Relaxed structures: Fm-3m PbSe(100) on Fm-3m KF(100)

4 cells of PbSe(100) on 5 of KF(100), with [01-1] along [01-3]; the film is strained by −4.0% and −4.0% in the plane and +1.1% along its normal. The learned potential PET-MAD placed the film on the substrate, for up to three pairs of terminations. DFT then relaxed up to 6 Å on each side of the interface, with the rest of the substrate held and the rest of the film rigid, and the same atoms of each slab alone.

The interface (35 F, 35 K, 32 Pb and 32 Se atoms), relaxed in r2SCAN+rVV10:
134
Lattice="3.7311 7.4622 0 -7.4622 3.7311 0 0 0 56" pbc="T T F"
K 0 0 7.589
F -1.866 1.864 7.612
K -3.731 3.731 7.589
K 0 3.731 7.589
F -5.597 5.595 7.612
F -1.866 5.595 7.612
F 1.865 5.595 7.612
K -3.731 7.462 7.589
K 0 7.462 7.589
F -1.866 9.326 7.612
F 0.004 0.005 10.223
K -1.857 1.873 10.236
F -3.728 3.736 10.223
F 0.004 3.737 10.223
K -5.588 5.604 10.236
K -1.857 5.604 10.236
K 1.875 5.604 10.236
F -3.728 7.468 10.223
F 0.004 7.468 10.223
K -1.857 9.335 10.236
K 0 0 12.879
F -1.866 1.866 12.879
K -3.731 3.731 12.879
K 0 3.731 12.879
F -5.597 5.597 12.879
F -1.866 5.597 12.879
F 1.866 5.597 12.879
K -3.731 7.462 12.879
K 0 7.462 12.879
F -1.866 9.328 12.879
F 0 0 15.518
K -1.866 1.866 15.518
F -3.731 3.731 15.518
F 0 3.731 15.518
K -5.597 5.597 15.518
K -1.866 5.597 15.518
K 1.866 5.597 15.518
F -3.731 7.462 15.518
F 0 7.462 15.518
K -1.866 9.328 15.518
K 0 0 18.156
F -1.866 1.866 18.156
K -3.731 3.731 18.156
K 0 3.731 18.156
F -5.597 5.597 18.156
F -1.866 5.597 18.156
F 1.866 5.597 18.156
K -3.731 7.462 18.156
K 0 7.462 18.156
F -1.866 9.328 18.156
K -1.855 1.844 20.781
F -7.424 3.715 20.832
F -3.748 3.694 20.832
F -0.002 3.733 20.792
K -5.576 5.61 20.78
K -1.889 5.588 20.783
K 1.853 5.619 20.782
F -3.715 7.503 20.832
F -0.04 7.48 20.831
K -1.865 9.329 20.806
F -5.555 5.601 23.348
F -1.863 1.824 23.351
K -0.001 3.731 23.385
F -1.905 5.601 23.357
F 1.868 5.637 23.354
K 0.013 0.059 23.484
K -3.67 3.728 23.484
K -0.002 7.404 23.485
K -3.788 7.474 23.485
F -1.856 9.331 24.005
Pb -1.825 9.339 26.481
Se -2.757 2.815 26.781
Se -6.486 4.671 26.781
Pb -3.682 5.609 26.809
Se -0.885 6.547 26.785
Pb 1.908 7.477 26.809
Se -4.612 8.408 26.785
Pb 0.047 3.744 26.933
Pb -2.78 2.804 29.747
Pb -6.471 4.645 29.746
Se -3.681 5.611 29.712
Se 1.915 7.476 29.712
Pb -4.581 8.418 29.75
Se 0.051 3.745 29.802
Pb -0.891 6.576 29.75
Se -1.814 9.341 29.798
Se -2.752 2.812 32.893
Pb 0.047 3.745 32.893
Se -6.483 4.678 32.893
Pb -3.684 5.61 32.893
Se -0.886 6.543 32.893
Pb 1.912 7.476 32.893
Se -4.617 8.409 32.893
Pb -1.819 9.341 32.893
Pb -2.752 2.812 35.998
Se 0.047 3.745 35.998
Pb -6.483 4.678 35.998
Se -3.684 5.61 35.998
Pb -0.886 6.543 35.998
Se 1.912 7.476 35.998
Pb -4.617 8.409 35.998
Se -1.819 9.341 35.998
Se -2.752 2.812 39.103
Pb 0.047 3.745 39.103
Se -6.483 4.678 39.103
Pb -3.684 5.61 39.103
Se -0.886 6.543 39.103
Pb 1.912 7.476 39.103
Se -4.617 8.409 39.103
Pb -1.819 9.341 39.103
Pb -2.752 2.812 42.207
Se 0.047 3.745 42.207
Pb -6.483 4.678 42.207
Se -3.684 5.61 42.207
Pb -0.886 6.543 42.207
Se 1.912 7.476 42.207
Pb -4.617 8.409 42.207
Se -1.819 9.341 42.207
Se -2.752 2.817 45.42
Pb 0.043 3.751 45.407
Se -6.484 4.682 45.42
Pb -3.688 5.617 45.407
Se -0.887 6.548 45.42
Pb 1.908 7.482 45.407
Se -4.618 8.413 45.42
Pb -1.823 9.348 45.407
Se 0.06 3.727 48.34
Se -3.671 5.593 48.34
Se 1.925 7.458 48.34
Se -1.806 9.324 48.34
Pb -2.746 2.798 48.355
Pb -6.477 4.664 48.355
Pb -0.88 6.529 48.355
Pb -4.611 8.395 48.355

The strained slab of Fm-3m PbSe(100) alone (32 Pb and 32 Se atoms), relaxed in r2SCAN+rVV10:
64
Lattice="3.7311 7.4622 0 -7.4622 3.7311 0 0 0 35.84" pbc="T T F"
Se -2.748 2.816 7.13
Pb 0.043 3.751 7.112
Se -6.479 4.681 7.13
Pb -3.688 5.617 7.112
Se -0.883 6.547 7.13
Pb 1.909 7.482 7.112
Se -4.614 8.412 7.13
Pb -1.823 9.348 7.112
Pb -2.749 2.812 10.066
Se 0.052 3.743 10.054
Pb -6.48 4.678 10.066
Se -3.679 5.608 10.054
Pb -0.883 6.543 10.066
Se 1.918 7.474 10.054
Pb -4.614 8.409 10.066
Se -1.813 9.339 10.054
Se -2.751 2.815 13.266
Pb 0.048 3.747 13.266
Se -6.482 4.68 13.266
Pb -3.683 5.613 13.266
Se -0.885 6.546 13.266
Pb 1.913 7.479 13.266
Se -4.616 8.411 13.266
Pb -1.818 9.344 13.266
Pb -2.751 2.815 16.371
Se 0.048 3.747 16.371
Pb -6.482 4.68 16.371
Se -3.683 5.613 16.371
Pb -0.885 6.546 16.371
Se 1.913 7.479 16.371
Pb -4.616 8.411 16.371
Se -1.818 9.344 16.371
Se -2.751 2.815 19.475
Pb 0.048 3.747 19.475
Se -6.482 4.68 19.475
Pb -3.683 5.613 19.475
Se -0.885 6.546 19.475
Pb 1.913 7.479 19.475
Se -4.616 8.411 19.475
Pb -1.818 9.344 19.475
Pb -2.751 2.815 22.58
Se 0.048 3.747 22.58
Pb -6.482 4.68 22.58
Se -3.683 5.613 22.58
Pb -0.885 6.546 22.58
Se 1.913 7.479 22.58
Pb -4.616 8.411 22.58
Se -1.818 9.344 22.58
Se -2.751 2.819 25.792
Pb 0.044 3.754 25.78
Se -6.482 4.685 25.792
Pb -3.687 5.619 25.78
Se -0.886 6.55 25.792
Pb 1.909 7.485 25.78
Se -4.617 8.416 25.792
Pb -1.822 9.351 25.78
Pb -2.745 2.801 28.727
Se 0.061 3.73 28.713
Pb -6.476 4.666 28.727
Se -3.67 5.595 28.713
Pb -0.879 6.532 28.727
Se 1.926 7.461 28.713
Pb -4.61 8.397 28.727
Se -1.805 9.326 28.713
